Relaxed structures: Pnma NaMgF3(010) on Cmcm NaAlF4(010)

2 cells of NaMgF3(010) on 3 of NaAlF4(010), with [001] along [001]; the film is strained by −0.6% and −1.0% in the plane and +0.6% along its normal. The learned potential PET-MAD placed the film on the substrate, for up to three pairs of terminations. DFT then relaxed up to 6 Å on each side of the interface, with the rest of the substrate held and the rest of the film rigid, and the same atoms of each slab alone.

The interface (18 Al, 132 F, 20 Mg and 38 Na atoms), relaxed in r2SCAN+rVV10:
208
Lattice="0 5.2148 0 -10.819 0 0 0 0 53.76" pbc="T T F"
F -7.214 0.036 7.188
F -3.608 0.036 7.188
F -0.001 0.036 7.188
F -7.213 2.583 7.198
F -3.607 2.583 7.198
F -0.001 2.583 7.198
Na -9.018 3.917 7.18
Na -5.412 3.917 7.18
Na -1.806 3.917 7.18
Al -7.213 1.304 8.403
Al -3.607 1.304 8.403
Al 0 1.304 8.403
F -9.017 1.302 8.497
F -5.41 1.302 8.497
F -1.804 1.302 8.497
F -7.215 2.602 9.709
F -3.609 2.602 9.709
F -0.002 2.602 9.709
F -7.213 5.211 9.701
F -3.607 5.211 9.701
F 0 5.211 9.701
F -9.016 3.912 10.911
F -5.409 3.912 10.911
F -1.803 3.912 10.911
Al -7.212 3.911 10.977
Al -3.606 3.911 10.977
Al 0.001 3.911 10.977
F -7.213 2.666 12.239
F -3.606 2.666 12.239
F 0 2.666 12.239
F -7.213 5.156 12.239
F -3.606 5.156 12.239
F 0 5.156 12.239
Na -9.016 1.304 12.593
Na -5.41 1.304 12.593
Na -1.803 1.304 12.593
Na -7.213 3.911 14.207
Na -3.606 3.911 14.207
Na 0 3.911 14.207
F -9.016 0.059 14.561
F -5.41 0.059 14.561
F -1.803 0.059 14.561
F -9.016 2.549 14.561
F -5.41 2.549 14.561
F -1.803 2.549 14.561
Al -9.016 1.304 15.825
Al -5.41 1.304 15.825
Al -1.803 1.304 15.825
F -7.213 1.304 15.888
F -3.606 1.304 15.888
F 0 1.304 15.888
F -9.016 0 17.091
F -5.41 0 17.091
F -1.803 0 17.091
F -9.016 2.607 17.091
F -5.41 2.607 17.091
F -1.803 2.607 17.091
F -7.213 3.911 18.295
F -3.606 3.911 18.295
F 0 3.911 18.295
Al -9.016 3.911 18.358
Al -5.41 3.911 18.358
Al -1.803 3.911 18.358
F -9.016 2.666 19.622
F -5.41 2.666 19.622
F -1.803 2.666 19.622
F -9.016 5.156 19.622
F -5.41 5.156 19.622
F -1.803 5.156 19.622
Na -7.213 1.304 19.975
Na -3.606 1.304 19.975
Na 0 1.304 19.975
Na -9.016 3.911 21.59
Na -5.41 3.911 21.59
Na -1.803 3.911 21.59
F -7.213 0.059 21.944
F -3.606 0.059 21.944
F 0 0.059 21.944
F -7.213 2.549 21.944
F -3.606 2.549 21.944
F 0 2.549 21.944
Al -7.204 1.278 23.214
Al -3.615 1.291 23.216
Al -0.003 1.331 23.205
F -1.809 1.232 23.287
F -9.013 1.276 23.285
F -5.409 1.422 23.286
F -0.049 2.82 24.296
F -7.075 5.013 24.311
F -3.768 5.096 24.387
F -10.791 0.215 24.638
F -7.304 2.433 24.634
F -3.481 2.51 24.591
F -9.019 4.026 25.607
F -1.812 4.187 25.649
Al -0.008 3.923 25.739
F -5.409 3.541 25.797
Al -7.208 3.908 25.756
Al -3.619 3.928 25.787
F -7.043 0.123 26.709
F -0.071 2.489 26.693
Na -1.831 1.115 26.809
Na -9.011 1.209 26.841
F -3.864 0.072 26.851
F -3.281 2.829 27.138
F -7.468 2.866 27.191
F -10.759 4.981 27.175
Na -5.458 1.678 27.275
F -1.541 1.111 28.972
F -9.516 1.523 28.96
F -6.832 1.065 29.115
F -4.291 1.585 29.19
Mg -10.735 0.042 29.294
Mg -7.959 2.611 29.381
Mg -2.665 2.618 29.404
Mg -5.299 0.037 29.64
F -9.175 4.118 29.629
F -1.101 3.74 29.66
F -6.423 3.709 29.791
F -3.763 4.157 29.841
Na -10.473 2.729 31.179
Na -7.843 5.168 31.218
F -0.031 0.492 31.253
F -2.74 2.126 31.324
F -8.199 2.17 31.304
Na -2.285 5.137 31.289
F -5.549 0.547 31.442
Na -5.024 2.704 31.354
F -0.987 3.658 32.809
F -9.098 4.225 32.831
F -3.703 4.211 32.838
F -6.395 3.635 32.872
Mg -10.719 0.023 33.213
Mg -8.031 2.631 33.231
Mg -2.607 2.631 33.234
Mg -5.339 0.013 33.284
F -1.52 1.043 33.609
F -9.65 1.606 33.615
F -4.222 1.597 33.639
F -6.948 1.056 33.672
Na -8.327 0.101 35.15
Na -2.917 0.101 35.15
Na -5.617 2.545 35.151
Na -0.208 2.545 35.151
F -7.859 3.132 35.151
F -2.449 3.132 35.151
F -10.556 4.73 35.151
F -5.147 4.73 35.151
F -6.935 1.044 36.663
F -1.526 1.044 36.663
F -9.641 1.597 36.668
F -4.231 1.597 36.668
Mg -10.727 0.016 37.05
Mg -5.318 0.016 37.05
Mg -8.022 2.624 37.051
Mg -2.612 2.624 37.051
F -6.404 3.651 37.434
F -0.995 3.651 37.434
F -9.11 4.204 37.438
F -3.7 4.204 37.438
Na -10.431 2.702 38.95
Na -5.021 2.702 38.95
F -5.49 0.516 38.95
F -0.081 0.516 38.95
F -8.186 2.119 38.951
F -2.776 2.119 38.951
Na -7.72 5.147 38.951
Na -2.31 5.147 38.951
F -6.404 3.65 40.467
F -0.994 3.65 40.467
F -9.111 4.204 40.463
F -3.701 4.204 40.463
Mg -8.024 2.625 40.85
Mg -2.614 2.625 40.85
Mg -10.728 0.017 40.85
Mg -5.319 0.017 40.85
F -6.936 1.045 41.238
F -1.526 1.045 41.238
F -9.642 1.598 41.233
F -4.232 1.598 41.233
Na -5.624 2.54 42.747
Na -0.215 2.54 42.747
Na -8.33 0.104 42.751
Na -2.92 0.104 42.751
F -7.86 3.117 42.76
F -2.451 3.117 42.76
F -10.566 4.743 42.761
F -5.156 4.743 42.761
F -6.959 1.025 44.307
F -1.549 1.025 44.307
F -9.663 1.621 44.304
F -4.253 1.621 44.304
Mg -10.724 0.007 44.679
Mg -5.315 0.007 44.679
Mg -8.019 2.639 44.679
Mg -2.61 2.639 44.679
F -6.38 3.625 45.035
F -0.971 3.625 45.035
F -9.084 4.236 45.035
F -3.675 4.236 45.035
Na -7.701 0.079 46.437
Na -2.291 0.079 46.437
Na -10.407 2.568 46.435
Na -4.997 2.568 46.435
F -5.483 0.408 46.592
F -0.073 0.408 46.592
F -8.189 2.238 46.593
F -2.779 2.238 46.593

The strained slab of Pnma NaMgF3(010) alone (60 F, 20 Mg and 20 Na atoms), relaxed in r2SCAN+rVV10:
100
Lattice="0 5.2148 0 -10.819 0 0 0 0 30.72" pbc="T T F"
F -6.872 1.093 6.564
F -1.463 1.093 6.564
F -9.576 1.557 6.564
F -4.167 1.557 6.564
Mg -10.711 0.102 7.027
Mg -5.302 0.102 7.027
Mg -8.006 2.549 7.027
Mg -2.597 2.549 7.027
F -6.486 3.752 7.286
F -1.076 3.752 7.286
F -9.19 4.115 7.286
F -3.781 4.115 7.286
Na -10.461 2.749 8.82
Na -5.052 2.749 8.82
Na -7.756 5.116 8.821
Na -2.346 5.116 8.821
F -5.481 0.539 8.914
F -0.072 0.539 8.914
F -8.185 2.11 8.913
F -2.776 2.11 8.913
F -6.415 3.659 10.398
F -1.006 3.659 10.398
F -9.12 4.204 10.396
F -3.711 4.204 10.396
Mg -10.737 0.023 10.817
Mg -5.327 0.023 10.817
Mg -8.032 2.626 10.817
Mg -2.623 2.626 10.817
F -6.937 1.054 11.219
F -1.527 1.054 11.219
F -9.641 1.595 11.218
F -4.232 1.595 11.218
Na -8.331 0.103 12.724
Na -2.922 0.103 12.724
Na -5.622 2.546 12.725
Na -0.212 2.546 12.725
F -7.863 3.133 12.725
F -2.454 3.133 12.725
F -10.561 4.731 12.725
F -5.152 4.731 12.725
F -6.94 1.046 14.237
F -1.531 1.046 14.237
F -9.646 1.598 14.241
F -4.236 1.598 14.241
Mg -10.732 0.017 14.624
Mg -5.322 0.017 14.624
Mg -8.027 2.625 14.624
Mg -2.617 2.625 14.624
F -6.409 3.652 15.008
F -1 3.652 15.008
F -9.114 4.205 15.012
F -3.705 4.205 15.012
F -5.495 0.518 16.524
F -0.086 0.518 16.524
F -8.191 2.12 16.524
F -2.781 2.12 16.524
Na -10.435 2.703 16.523
Na -5.026 2.703 16.523
Na -7.725 5.148 16.524
Na -2.315 5.148 16.524
F -6.409 3.651 18.04
F -0.999 3.651 18.04
F -9.115 4.205 18.037
F -3.706 4.205 18.037
Mg -10.733 0.018 18.424
Mg -5.324 0.018 18.424
Mg -8.028 2.626 18.424
Mg -2.619 2.626 18.424
F -6.94 1.046 18.811
F -1.531 1.046 18.811
F -9.646 1.599 18.807
F -4.237 1.599 18.807
Na -8.334 0.105 20.325
Na -2.925 0.105 20.325
Na -5.629 2.541 20.321
Na -0.22 2.541 20.321
F -7.865 3.118 20.334
F -2.455 3.118 20.334
F -10.57 4.744 20.335
F -5.161 4.744 20.335
F -6.964 1.026 21.88
F -1.554 1.026 21.88
F -9.668 1.622 21.878
F -4.258 1.622 21.878
Mg -10.729 0.008 22.253
Mg -5.319 0.008 22.253
Mg -8.024 2.64 22.252
Mg -2.614 2.64 22.252
F -6.385 3.626 22.609
F -0.975 3.626 22.609
F -9.089 4.237 22.608
F -3.68 4.237 22.608
Na -7.705 0.08 24.011
Na -2.296 0.08 24.011
Na -10.411 2.569 24.009
Na -5.002 2.569 24.009
F -5.488 0.409 24.166
F -0.078 0.409 24.166
F -8.194 2.239 24.166
F -2.784 2.239 24.166

The interface (18 Al, 132 F, 20 Mg and 38 Na atoms), relaxed in r2SCAN+rVV10:
208
Lattice="0 5.2148 0 -10.819 0 0 0 0 53.76" pbc="T T F"
Na -9.018 3.917 7.048
Na -5.412 3.917 7.048
Na -1.806 3.917 7.048
F -7.214 0.036 7.056
F -3.608 0.036 7.056
F -0.001 0.036 7.056
F -7.213 2.583 7.067
F -3.607 2.583 7.067
F -0.001 2.583 7.067
Al -7.213 1.304 8.271
Al -3.607 1.304 8.271
Al 0 1.304 8.271
F -9.017 1.302 8.366
F -5.41 1.302 8.366
F -1.804 1.302 8.366
F -7.215 2.602 9.578
F -3.609 2.602 9.578
F -0.002 2.602 9.578
F -7.213 5.211 9.57
F -3.607 5.211 9.57
F 0 5.211 9.57
F -9.016 3.912 10.78
Al -7.212 3.911 10.845
F -5.409 3.912 10.78
Al -3.606 3.911 10.845
F -1.803 3.912 10.78
Al 0.001 3.911 10.845
F -7.213 2.666 12.108
F -3.606 2.666 12.108
F 0 2.666 12.108
F -7.213 5.156 12.108
F -3.606 5.156 12.108
F 0 5.156 12.108
Na -9.016 1.304 12.462
Na -5.41 1.304 12.462
Na -1.803 1.304 12.462
Na -7.213 3.911 14.076
Na -3.606 3.911 14.076
Na 0 3.911 14.076
F -9.016 0.059 14.43
F -5.41 0.059 14.43
F -1.803 0.059 14.43
F -9.016 2.549 14.43
F -5.41 2.549 14.43
F -1.803 2.549 14.43
Al -9.016 1.304 15.694
Al -5.41 1.304 15.694
Al -1.803 1.304 15.694
F -7.213 1.304 15.757
F -3.606 1.304 15.757
F 0 1.304 15.757
F -9.016 0 16.96
F -5.41 0 16.96
F -1.803 0 16.96
F -9.016 2.607 16.96
F -5.41 2.607 16.96
F -1.803 2.607 16.96
Al -9.016 3.911 18.227
F -7.213 3.911 18.164
Al -5.41 3.911 18.227
F -3.606 3.911 18.164
Al -1.803 3.911 18.227
F 0 3.911 18.164
F -9.016 2.666 19.491
F -5.41 2.666 19.491
F -1.803 2.666 19.491
F -9.016 5.156 19.491
F -5.41 5.156 19.491
F -1.803 5.156 19.491
Na -7.213 1.304 19.844
Na -3.606 1.304 19.844
Na 0 1.304 19.844
Na -9.016 3.911 21.459
Na -5.41 3.911 21.459
Na -1.803 3.911 21.459
F -7.213 0.059 21.813
F -3.606 0.059 21.813
F 0 0.059 21.813
F -7.213 2.549 21.813
F -3.606 2.549 21.813
F 0 2.549 21.813
F -1.809 1.211 23.149
F -9.018 1.314 23.147
Al -7.212 1.286 23.08
Al -3.608 1.301 23.077
Al -0.004 1.323 23.079
F -5.407 1.385 23.146
F -0.107 2.768 24.213
F -7.138 5.043 24.202
F -3.477 2.608 24.36
F -3.747 5.205 24.356
F -10.761 0.146 24.465
F -7.25 2.458 24.467
F -9.029 3.867 25.507
F -5.402 3.617 25.597
Al -7.222 3.913 25.619
Al -3.609 3.906 25.643
Al -0.009 3.92 25.616
F -1.819 4.239 25.583
F -7.107 0.114 26.619
F -0.205 2.525 26.644
Na -1.819 0.974 26.919
Na -5.421 1.592 26.908
F -3.327 2.681 26.883
F -3.875 5.152 26.874
F -7.33 2.832 27.027
F -10.68 5.005 27.026
Na -9.046 1.383 27.209
F -2.194 0.491 29.108
F -5.145 2.026 29.092
Na -4.439 5.118 29.142
F -8.002 0.552 29.165
F -10.403 2.107 29.184
Na -1.785 2.722 29.153
Na -7.3 2.666 29.28
Na -10.133 5.097 29.284
F -3.298 3.637 30.543
F -5.995 4.2 30.544
F -8.701 3.626 30.7
F -0.619 4.113 30.704
Mg -7.627 0.017 31.009
Mg -4.913 2.592 30.969
Mg -2.192 5.212 31.023
Mg -10.294 2.558 31.07
F -3.819 1.013 31.372
F -6.538 1.597 31.417
F -9.236 0.999 31.539
F -1.105 1.546 31.471
Na -5.199 0.083 32.928
F -4.732 3.091 32.906
F -7.401 4.703 32.933
F -2.076 4.699 32.939
Na -10.642 0.06 32.986
Na -7.914 2.522 32.956
Na -2.507 2.505 32.951
F -10.156 3.11 32.965
F -9.231 1.017 34.464
F -3.822 1.017 34.464
F -6.527 1.57 34.469
F -1.118 1.57 34.469
Mg -10.318 2.597 34.852
Mg -4.908 2.597 34.852
Mg -7.614 5.203 34.851
Mg -2.204 5.203 34.851
F -8.7 3.623 35.235
F -3.291 3.623 35.235
F -5.996 4.176 35.239
F -0.587 4.176 35.239
F -7.787 0.489 36.751
F -2.377 0.489 36.751
F -10.482 2.091 36.752
F -5.072 2.091 36.752
Na -7.317 2.675 36.751
Na -1.908 2.675 36.751
Na -10.016 5.119 36.752
Na -4.606 5.119 36.752
F -8.7 3.623 38.268
F -3.29 3.623 38.268
F -5.997 4.177 38.264
F -0.588 4.177 38.264
Mg -10.319 2.598 38.651
Mg -4.91 2.598 38.651
Mg -7.615 5.204 38.652
Mg -2.205 5.204 38.652
F -9.232 1.018 39.039
F -3.822 1.018 39.039
F -6.528 1.57 39.034
F -1.119 1.57 39.034
Na -10.623 0.074 40.55
Na -5.213 0.074 40.55
Na -7.913 2.517 40.551
Na -2.504 2.517 40.551
F -10.155 3.104 40.551
F -4.745 3.104 40.551
F -7.443 4.703 40.551
F -2.033 4.703 40.551
F -9.228 1.023 42.063
F -3.819 1.023 42.063
F -6.523 1.569 42.063
F -1.113 1.569 42.063
Mg -10.32 2.599 42.454
Mg -4.911 2.599 42.454
Mg -7.616 5.207 42.455
Mg -2.206 5.207 42.455
F -8.706 3.631 42.871
F -3.297 3.631 42.871
F -6.001 4.175 42.874
F -0.592 4.175 42.874
F -7.767 0.505 44.359
F -2.358 0.505 44.359
F -10.472 2.087 44.36
F -5.062 2.087 44.36
Na -7.337 2.717 44.439
Na -1.928 2.717 44.439
Na -10.042 5.091 44.44
Na -4.632 5.091 44.44
F -8.771 3.723 46
F -3.361 3.723 46
F -6.066 4.086 46.002
F -0.656 4.086 46.002
Mg -7.589 0.074 46.242
Mg -2.179 0.074 46.242
Mg -10.294 2.521 46.241
Mg -4.884 2.521 46.241
F -9.152 1.072 46.72
F -3.742 1.072 46.72
F -6.446 1.522 46.719
F -1.037 1.522 46.719

The strained slab of Pnma NaMgF3(010) alone (60 F, 20 Mg and 20 Na atoms), relaxed in r2SCAN+rVV10:
100
Lattice="0 5.2148 0 -10.819 0 0 0 0 30.72" pbc="T T F"
F -7.789 0.384 6.554
F -2.379 0.384 6.554
F -10.494 2.204 6.554
F -5.085 2.204 6.554
Na -10.002 0.052 6.701
Na -4.592 0.052 6.701
Na -7.297 2.536 6.702
Na -1.887 2.536 6.702
F -8.666 3.588 8.12
F -3.257 3.588 8.12
F -5.962 4.214 8.12
F -0.552 4.214 8.12
Mg -10.316 2.608 8.461
Mg -4.906 2.608 8.461
Mg -7.611 5.195 8.461
Mg -2.201 5.195 8.461
F -9.252 0.997 8.841
F -3.843 0.997 8.841
F -6.548 1.591 8.842
F -1.138 1.591 8.842
Na -10.623 0.072 10.39
Na -5.213 0.072 10.39
Na -7.918 2.515 10.392
Na -2.509 2.515 10.392
F -10.157 3.085 10.385
F -4.747 3.085 10.385
F -7.451 4.716 10.385
F -2.041 4.716 10.385
F -9.234 1.017 11.909
F -3.825 1.017 11.909
F -6.53 1.57 11.914
F -1.121 1.57 11.914
Mg -10.321 2.597 12.297
Mg -4.911 2.597 12.297
Mg -7.616 5.203 12.297
Mg -2.207 5.203 12.297
F -8.703 3.623 12.681
F -3.294 3.623 12.681
F -5.999 4.176 12.685
F -0.59 4.176 12.685
F -7.789 0.489 14.197
F -2.38 0.489 14.197
F -10.484 2.091 14.197
F -5.075 2.091 14.197
Na -7.32 2.675 14.196
Na -1.91 2.675 14.196
Na -10.019 5.119 14.197
Na -4.609 5.119 14.197
F -8.703 3.623 15.713
F -3.293 3.623 15.713
F -6 4.177 15.71
F -0.59 4.177 15.71
Mg -10.322 2.598 16.097
Mg -4.913 2.598 16.097
Mg -7.618 5.204 16.097
Mg -2.208 5.204 16.097
F -9.234 1.018 16.484
F -3.825 1.018 16.484
F -6.531 1.57 16.48
F -1.121 1.57 16.48
Na -10.625 0.074 17.996
Na -5.216 0.074 17.996
Na -7.916 2.517 17.996
Na -2.506 2.517 17.996
F -10.157 3.104 17.997
F -4.748 3.104 17.997
F -7.445 4.703 17.997
F -2.036 4.703 17.997
F -9.231 1.023 19.508
F -3.821 1.023 19.508
F -6.525 1.569 19.508
F -1.116 1.569 19.508
Mg -10.323 2.599 19.9
Mg -4.914 2.599 19.9
Mg -7.619 5.207 19.901
Mg -2.209 5.207 19.901
F -8.709 3.631 20.317
F -3.3 3.631 20.317
F -6.004 4.175 20.32
F -0.594 4.175 20.32
F -7.77 0.505 21.805
F -2.361 0.505 21.805
F -10.474 2.087 21.805
F -5.065 2.087 21.805
Na -7.34 2.718 21.885
Na -1.93 2.718 21.885
Na -10.044 5.092 21.886
Na -4.635 5.092 21.886
F -8.774 3.723 23.445
F -3.364 3.723 23.445
F -6.069 4.086 23.448
F -0.659 4.086 23.448
Mg -7.591 0.074 23.688
Mg -2.182 0.074 23.688
Mg -10.297 2.521 23.687
Mg -4.887 2.521 23.687
F -9.154 1.072 24.165
F -3.745 1.072 24.165
F -6.449 1.523 24.165
F -1.04 1.523 24.165
